Relaxed structures: Fm-3m ZrO2(111) on Imma SiB3(110)

8 cells of ZrO2(111) on 2 of SiB3(110), with [1-21] along [001]; the film is strained by +4.9% and −0.4% in the plane and −2.0% along its normal. The learned potential PET-MAD placed the film on the substrate, for up to three pairs of terminations. DFT then relaxed up to 6 Å on each side of the interface, with the rest of the substrate held and the rest of the film rigid, and the same atoms of each slab alone.

The interface (168 B, 112 O, 56 Si and 56 Zr atoms), relaxed in r2SCAN+rVV10:
392
Lattice="6.1996 0 0 0 15.0688 0 0 0 57.6" pbc="T T F"
B 3.101 1.928 6.906
B 0.001 9.463 6.906
B 2.316 0.528 7.14
B 3.935 0.555 7.133
B 0.835 8.089 7.133
B 5.415 8.062 7.14
Si 0.012 3.077 7.472
Si 3.112 10.611 7.472
B 4.574 2.044 7.738
B 1.474 9.578 7.738
B 1.642 1.995 7.769
B 4.741 9.529 7.769
B 3.12 2.974 8.279
B 0.041 7.028 8.255
B 0.021 10.509 8.279
B 3.14 14.563 8.255
Si 2.719 4.936 8.35
Si 0.414 5.079 8.441
Si 5.818 12.47 8.35
Si 3.514 12.613 8.441
B 4.592 0.47 8.72
B 1.492 8.004 8.72
B 1.708 0.424 8.751
B 4.807 7.958 8.751
Si 3.153 7.031 9.193
Si 0.053 14.565 9.193
B 2.152 1.993 9.499
B 4.097 2.023 9.471
B 5.251 9.528 9.499
B 0.997 9.558 9.471
B 3.149 0.516 9.782
B 0.049 8.051 9.782
B 0.035 4.181 10.251
B 3.135 11.715 10.251
B 0.981 2.669 10.583
B 5.246 2.708 10.557
B 2.147 10.243 10.557
B 4.081 10.204 10.583
Si 3.107 5.145 10.768
Si 0.007 12.679 10.768
B 1.422 4.216 11.327
B 4.816 4.279 11.27
B 1.716 11.814 11.27
B 4.522 11.75 11.327
Si 0.409 7.19 11.62
Si 3.509 14.724 11.62
B 6.187 1.797 11.793
B 0.021 5.193 11.774
B 3.087 9.331 11.793
B 3.121 12.727 11.774
Si 2.724 7.328 11.9
Si 5.824 14.863 11.9
B 1.388 2.717 12.3
B 4.781 2.771 12.264
B 1.681 10.306 12.264
B 4.488 10.252 12.3
Si 3.084 1.88 12.857
Si 6.184 9.415 12.857
B 0.963 4.289 13.011
B 5.237 4.322 12.989
B 4.062 11.823 13.011
B 2.137 11.857 12.989
B 6.184 2.831 13.337
B 3.084 10.366 13.337
B 3.084 6.473 13.703
B 6.184 14.008 13.703
B 4.062 5.015 14.029
B 0.963 12.55 14.029
B 2.137 4.982 14.051
B 5.237 12.517 14.051
Si 6.184 7.424 14.183
Si 3.084 14.958 14.183
B 4.488 6.587 14.74
B 1.388 14.121 14.74
B 1.681 6.533 14.776
B 4.781 14.067 14.776
Si 5.806 1.958 15.131
Si 2.706 9.492 15.131
B 3.084 7.5 15.245
B 6.184 15.034 15.245
B 3.116 4.119 15.271
B 0.016 11.654 15.271
Si 3.494 2.127 15.385
Si 0.394 9.661 15.385
B 4.519 5.086 15.74
B 1.419 12.621 15.74
B 1.712 5.032 15.776
B 4.812 12.566 15.776
Si 0.016 4.195 16.333
Si 3.116 11.73 16.333
B 2.137 6.604 16.487
B 4.062 6.637 16.465
B 5.237 14.138 16.487
B 0.963 14.171 16.465
B 3.116 5.146 16.813
B 0.016 12.68 16.813
B 3.116 1.254 17.179
B 0.016 8.788 17.179
B 0.963 7.297 17.527
B 5.237 7.33 17.505
B 4.062 14.831 17.527
B 2.137 14.865 17.505
Si 0.016 2.204 17.659
Si 3.116 9.739 17.659
B 1.712 1.367 18.216
B 4.812 8.902 18.216
B 4.519 1.313 18.252
B 1.419 8.848 18.252
Si 3.494 4.273 18.607
Si 0.394 11.807 18.607
B 3.116 2.28 18.721
B 6.184 6.434 18.747
B 0.016 9.815 18.721
B 3.084 13.968 18.747
Si 5.806 4.441 18.861
Si 2.706 11.976 18.861
B 4.781 7.401 19.216
B 1.681 14.935 19.216
B 1.388 7.347 19.252
B 4.488 14.881 19.252
Si 3.084 6.51 19.809
Si 6.184 14.044 19.809
B 2.137 1.417 19.941
B 5.237 8.952 19.941
B 4.062 1.384 19.963
B 0.963 8.919 19.963
B 6.184 7.461 20.289
B 3.084 14.995 20.289
B 6.184 3.568 20.655
B 3.084 11.103 20.655
B 0.963 2.111 20.981
B 5.237 2.077 21.003
B 2.137 9.612 21.003
B 4.062 9.645 20.981
Si 3.084 4.519 21.135
Si 6.184 12.053 21.135
B 4.781 3.628 21.728
B 1.388 3.682 21.692
B 1.681 11.162 21.728
B 4.488 11.217 21.692
Si 5.806 6.588 22.083
Si 2.706 14.122 22.083
B 0.016 1.214 22.223
B 6.184 4.595 22.197
B 3.116 8.749 22.223
B 3.084 12.13 22.197
Si 3.494 6.756 22.337
Si 0.394 14.291 22.337
B 4.812 2.127 22.728
B 1.419 2.182 22.692
B 1.712 9.662 22.728
B 4.519 9.716 22.692
Si 3.116 1.29 23.285
Si 0.016 8.825 23.285
B 0.963 3.732 23.416
B 5.237 3.699 23.439
B 2.137 11.233 23.439
B 4.062 11.267 23.416
B 0.016 2.241 23.765
B 3.116 9.776 23.765
B 3.116 5.883 24.131
B 0.016 13.418 24.131
B 2.137 4.425 24.457
B 4.062 4.392 24.479
B 0.963 11.926 24.479
B 5.237 11.96 24.457
Si 0.016 6.834 24.611
Si 3.116 14.368 24.611
B 4.516 5.938 25.201
B 1.712 5.997 25.168
B 1.418 13.471 25.2
B 4.812 13.531 25.168
Si 0.392 1.369 25.586
Si 3.458 8.921 25.566
B 3.073 3.53 25.69
B 3.121 6.917 25.667
B 6.18 11.068 25.701
B 0.02 14.447 25.677
Si 5.769 9.088 25.828
Si 2.717 1.541 25.853
B 4.474 4.431 26.206
B 1.669 4.5 26.156
B 1.391 11.963 26.21
B 4.781 12.038 26.165
Si 3.103 11.118 26.749
Si 6.178 3.625 26.791
B 4.056 5.998 26.902
B 2.15 6.058 26.877
B 0.976 13.543 26.902
B 5.254 13.589 26.914
B 3.051 4.513 27.228
B 6.173 12.071 27.251
B 6.143 8.22 27.627
B 3.112 0.69 27.678
B 5.252 6.682 27.923
B 0.983 6.782 27.895
B 2.157 14.255 27.927
B 4.105 14.286 28.002
Si 6.151 1.704 28.254
Si 3.054 9.214 28.261
B 1.651 0.726 28.675
B 4.729 8.175 28.709
B 1.353 8.343 28.664
B 4.479 0.782 28.804
Si 2.702 3.721 29.076
B 0.086 5.796 29.073
Si 5.757 11.201 29.098
B 3.038 1.704 29.236
B 6.098 9.199 29.179
B 3.083 13.332 29.169
Si 3.408 11.3 29.254
Si 0.373 3.798 29.439
B 4.836 6.615 29.625
B 1.518 6.839 29.567
B 1.646 14.245 29.565
B 4.489 14.292 29.766
Si 0.045 13.297 30.146
Si 3.151 5.771 30.167
B 2.054 0.676 30.377
B 5.215 8.136 30.391
B 0.831 8.327 30.367
B 3.844 0.696 30.493
B 0.147 6.655 30.597
B 2.991 14.241 30.69
O 1.179 1.292 31.397
O 4.443 8.57 31.545
O 1.272 9.038 31.552
O 4.399 1.205 31.744
O 0.552 5.959 31.869
O 0.6 13.365 31.924
O 3.886 11.461 32.237
O 3.834 3.81 32.47
Zr 2.95 9.644 32.523
Zr 2.692 2.085 32.615
Zr 6.016 0.286 32.745
Zr 5.733 4.222 32.684
Zr 2.653 5.637 32.723
Zr 2.714 13.148 32.742
Zr 6.053 7.849 32.864
Zr 5.784 11.758 32.856
O 1.564 3.921 33.286
O 4.739 6.133 33.333
O 1.605 11.351 33.286
O 4.759 13.623 33.347
O 1.937 0.137 33.487
O 5.767 2.166 33.548
O 1.96 7.611 33.476
O 5.421 9.698 33.549
O 2.991 2.197 34.658
O 2.969 9.729 34.656
O 5.923 0.125 34.906
O 5.823 4.192 34.893
O 5.852 11.742 34.92
O 2.79 13.265 34.949
O 2.831 5.729 35.018
O 5.958 7.659 34.954
Zr 4.947 2.175 35.514
Zr 1.775 0.082 35.601
Zr 1.818 3.925 35.601
Zr 4.862 5.891 35.587
Zr 1.801 7.599 35.61
Zr 4.869 9.668 35.591
Zr 1.824 11.415 35.573
Zr 4.859 13.498 35.609
O 0.832 2.105 36.222
O 0.813 9.64 36.217
O 3.819 0.258 36.252
O 3.838 3.884 36.339
O 0.79 5.857 36.337
O 3.828 7.825 36.258
O 3.828 11.424 36.333
O 0.768 13.429 36.341
O 1.732 0.208 37.75
O 4.832 2.092 37.75
O 1.732 3.975 37.75
O 4.832 5.859 37.75
O 1.732 7.742 37.75
O 4.832 9.626 37.75
O 1.732 11.51 37.75
O 4.832 13.393 37.75
Zr 3.81 0.21 38.455
Zr 0.71 2.093 38.455
Zr 3.81 3.977 38.455
Zr 0.71 5.861 38.455
Zr 3.81 7.744 38.455
Zr 0.71 9.628 38.455
Zr 3.81 11.511 38.455
Zr 0.71 13.395 38.455
O 5.886 0.208 39.16
O 2.786 2.091 39.16
O 5.886 3.975 39.16
O 2.786 5.859 39.16
O 5.886 7.742 39.16
O 2.786 9.626 39.16
O 5.886 11.509 39.16
O 2.786 13.393 39.16
O 3.798 0.208 40.624
O 0.698 2.092 40.624
O 3.798 3.975 40.624
O 0.698 5.859 40.624
O 3.798 7.742 40.624
O 0.698 9.626 40.624
O 3.798 11.51 40.624
O 0.698 13.393 40.624
Zr 5.876 0.21 41.329
Zr 2.776 2.093 41.329
Zr 5.876 3.977 41.329
Zr 2.776 5.861 41.329
Zr 5.876 7.744 41.329
Zr 2.776 9.628 41.329
Zr 5.876 11.511 41.329
Zr 2.776 13.395 41.329
O 1.753 0.208 42.035
O 4.852 2.091 42.035
O 1.753 3.975 42.035
O 4.852 5.859 42.035
O 1.753 7.742 42.035
O 4.852 9.626 42.035
O 1.753 11.509 42.035
O 4.852 13.393 42.035
O 5.865 0.208 43.499
O 2.765 2.092 43.499
O 5.865 3.975 43.499
O 2.765 5.859 43.499
O 5.865 7.742 43.499
O 2.765 9.626 43.499
O 5.865 11.51 43.499
O 2.765 13.393 43.499
Zr 1.743 0.21 44.204
Zr 4.843 2.093 44.204
Zr 1.743 3.977 44.204
Zr 4.843 5.861 44.204
Zr 1.743 7.744 44.204
Zr 4.843 9.628 44.204
Zr 1.743 11.511 44.204
Zr 4.843 13.395 44.204
O 3.819 0.208 44.909
O 0.72 2.091 44.909
O 3.819 3.975 44.909
O 0.72 5.859 44.909
O 3.819 7.742 44.909
O 0.72 9.626 44.909
O 3.819 11.509 44.909
O 0.72 13.393 44.909
O 1.691 0.206 46.379
O 4.791 2.09 46.379
O 1.691 3.973 46.379
O 4.791 5.857 46.379
O 1.691 7.741 46.379
O 4.791 9.624 46.379
O 1.691 11.508 46.379
O 4.791 13.391 46.379
Zr 3.752 0.21 47.078
Zr 0.653 2.093 47.078
Zr 3.752 3.977 47.078
Zr 0.653 5.86 47.078
Zr 3.752 7.744 47.078
Zr 0.653 9.628 47.078
Zr 3.752 11.511 47.078
Zr 0.653 13.395 47.078
O 5.829 0.206 47.793
O 2.729 2.09 47.793
O 5.829 3.973 47.793
O 2.729 5.857 47.793
O 5.829 7.741 47.793
O 2.729 9.624 47.793
O 5.829 11.508 47.793
O 2.729 13.391 47.793
O 3.669 0.206 49.195
O 0.569 2.089 49.195
O 3.669 3.973 49.195
O 0.569 5.856 49.195
O 3.669 7.74 49.195
O 0.569 9.624 49.195
O 3.669 11.507 49.195
O 0.569 13.391 49.195
Zr 5.841 0.196 49.901
Zr 2.741 2.079 49.901
Zr 5.841 3.963 49.901
Zr 2.741 5.847 49.901
Zr 5.841 7.73 49.901
Zr 2.741 9.614 49.901
Zr 5.841 11.498 49.901
Zr 2.741 13.381 49.901
O 1.578 0.21 50.67
O 4.677 2.094 50.67
O 1.578 3.978 50.67
O 4.677 5.861 50.67
O 1.578 7.745 50.67
O 4.677 9.629 50.67
O 1.578 11.512 50.67
O 4.677 13.396 50.67

The strained slab of Fm-3m ZrO2(111) alone (112 O and 56 Zr atoms), relaxed in r2SCAN+rVV10:
168
Lattice="6.1996 0 0 0 15.0688 0 0 0 32" pbc="T T F"
O 4.233 0.564 6.561
O 1.132 1.661 6.562
O 4.232 8.098 6.562
O 1.133 9.194 6.561
O 3.853 3.907 6.826
O 0.754 5.853 6.826
O 3.853 11.441 6.826
O 0.754 13.388 6.826
Zr 6.058 0.313 7.397
Zr 2.958 1.911 7.398
Zr 6.058 7.848 7.397
Zr 2.958 9.445 7.397
Zr 5.782 4.19 7.645
Zr 2.682 5.569 7.645
Zr 5.782 11.725 7.645
Zr 2.683 13.103 7.645
O 1.661 3.862 8.192
O 4.761 5.897 8.192
O 1.661 11.396 8.192
O 4.761 13.432 8.192
O 2.145 0.041 8.273
O 5.242 2.183 8.273
O 2.143 7.576 8.274
O 5.244 9.718 8.273
O 5.987 0.119 9.544
O 2.885 2.106 9.546
O 5.986 7.653 9.545
O 2.886 9.64 9.545
O 5.872 4.109 9.73
O 2.773 5.65 9.73
O 5.872 11.644 9.73
O 2.773 13.184 9.73
Zr 1.776 0.118 10.34
Zr 4.875 2.109 10.34
Zr 1.776 7.652 10.34
Zr 4.876 9.643 10.34
Zr 1.825 3.833 10.368
Zr 4.925 5.928 10.368
Zr 1.825 11.367 10.368
Zr 4.926 13.462 10.368
O 3.873 0.198 11.012
O 0.773 2.027 11.012
O 3.873 7.733 11.012
O 0.773 9.561 11.012
O 3.84 3.854 11.108
O 0.74 5.905 11.107
O 3.84 11.388 11.108
O 0.74 13.44 11.107
O 1.73 0.171 12.529
O 4.83 2.054 12.529
O 1.73 3.938 12.529
O 4.83 5.822 12.529
O 1.73 7.705 12.529
O 4.83 9.589 12.529
O 1.73 11.473 12.529
O 4.83 13.356 12.529
Zr 3.808 0.173 13.234
Zr 0.708 2.056 13.234
Zr 3.808 3.94 13.234
Zr 0.708 5.824 13.234
Zr 3.808 7.707 13.234
Zr 0.708 9.591 13.234
Zr 3.808 11.474 13.234
Zr 0.708 13.358 13.234
O 5.884 0.171 13.939
O 2.784 2.054 13.939
O 5.884 3.938 13.939
O 2.784 5.821 13.939
O 5.884 7.705 13.939
O 2.784 9.589 13.939
O 5.884 11.472 13.939
O 2.784 13.356 13.939
O 3.796 0.171 15.403
O 0.697 2.054 15.403
O 3.796 3.938 15.403
O 0.697 5.822 15.403
O 3.796 7.705 15.403
O 0.697 9.589 15.403
O 3.796 11.473 15.403
O 0.697 13.356 15.403
Zr 5.874 0.173 16.108
Zr 2.775 2.056 16.108
Zr 5.874 3.94 16.108
Zr 2.775 5.824 16.108
Zr 5.874 7.707 16.108
Zr 2.775 9.591 16.108
Zr 5.874 11.474 16.108
Zr 2.775 13.358 16.108
O 1.751 0.171 16.814
O 4.851 2.054 16.814
O 1.751 3.938 16.814
O 4.851 5.821 16.814
O 1.751 7.705 16.814
O 4.851 9.589 16.814
O 1.751 11.472 16.814
O 4.851 13.356 16.814
O 5.863 0.171 18.278
O 2.763 2.054 18.278
O 5.863 3.938 18.278
O 2.763 5.822 18.278
O 5.863 7.705 18.278
O 2.763 9.589 18.278
O 5.863 11.473 18.278
O 2.763 13.356 18.278
Zr 1.741 0.173 18.983
Zr 4.841 2.056 18.983
Zr 1.741 3.94 18.983
Zr 4.841 5.824 18.983
Zr 1.741 7.707 18.983
Zr 4.841 9.591 18.983
Zr 1.741 11.474 18.983
Zr 4.841 13.358 18.983
O 3.817 0.171 19.688
O 0.718 2.054 19.688
O 3.817 3.938 19.688
O 0.718 5.821 19.688
O 3.817 7.705 19.688
O 0.718 9.589 19.688
O 3.817 11.472 19.688
O 0.718 13.356 19.688
O 1.689 0.169 21.158
O 4.789 2.053 21.158
O 1.689 3.936 21.158
O 4.789 5.82 21.158
O 1.689 7.704 21.158
O 4.789 9.587 21.158
O 1.689 11.471 21.158
O 4.789 13.354 21.158
Zr 3.751 0.172 21.857
Zr 0.651 2.056 21.857
Zr 3.751 3.94 21.857
Zr 0.651 5.823 21.857
Zr 3.751 7.707 21.857
Zr 0.651 9.591 21.857
Zr 3.751 11.474 21.857
Zr 0.651 13.358 21.857
O 5.827 0.169 22.572
O 2.727 2.053 22.572
O 5.827 3.936 22.572
O 2.727 5.82 22.572
O 5.827 7.704 22.572
O 2.727 9.587 22.572
O 5.827 11.471 22.572
O 2.727 13.354 22.572
O 3.667 0.169 23.974
O 0.567 2.052 23.974
O 3.667 3.936 23.974
O 0.567 5.819 23.974
O 3.667 7.703 23.974
O 0.567 9.587 23.974
O 3.667 11.47 23.974
O 0.567 13.354 23.974
Zr 5.839 0.159 24.68
Zr 2.739 2.042 24.68
Zr 5.839 3.926 24.68
Zr 2.739 5.81 24.68
Zr 5.839 7.693 24.68
Zr 2.739 9.577 24.68
Zr 5.839 11.46 24.68
Zr 2.739 13.344 24.68
O 1.576 0.173 25.449
O 4.676 2.057 25.449
O 1.576 3.941 25.449
O 4.676 5.824 25.449
O 1.576 7.708 25.449
O 4.676 9.591 25.449
O 1.576 11.475 25.449
O 4.676 13.359 25.449
